Relaxed surfaces of RbPd2Ge2 (I4/mmm)

Miller indices refer to the conventional cell with roughly a = 4.3 Å, c = 12.4 Å. A slab's termination, or an adsorbate's site, needn't be the most stable one. Unless it was free, the lattice is the bulk crystal's, which may come from another functional.

A (001) slab (8 Ge, 8 Pd and 4 Rb atoms), relaxed in r2SCAN+rVV10:
20
Lattice="5.8891 0 0 0 5.8891 0 0 0 29.5426" pbc="T T F"
Rb 0 0 8.199
Ge 2.945 0 10.013
Ge 0 2.945 10.013
Pd 1.477 1.477 11.355
Pd 4.412 1.477 11.355
Pd 1.477 4.412 11.355
Pd 4.412 4.412 11.355
Ge 0 0 12.666
Ge 2.945 2.945 12.685
Rb 2.945 0 14.771
Rb 0 2.945 14.771
Ge 0 0 16.858
Ge 2.945 2.945 16.876
Pd 1.468 1.468 18.187
Pd 4.421 1.468 18.187
Pd 1.468 4.421 18.187
Pd 4.421 4.421 18.187
Ge 2.945 0 19.53
Ge 0 2.945 19.53
Rb 2.945 2.945 21.343
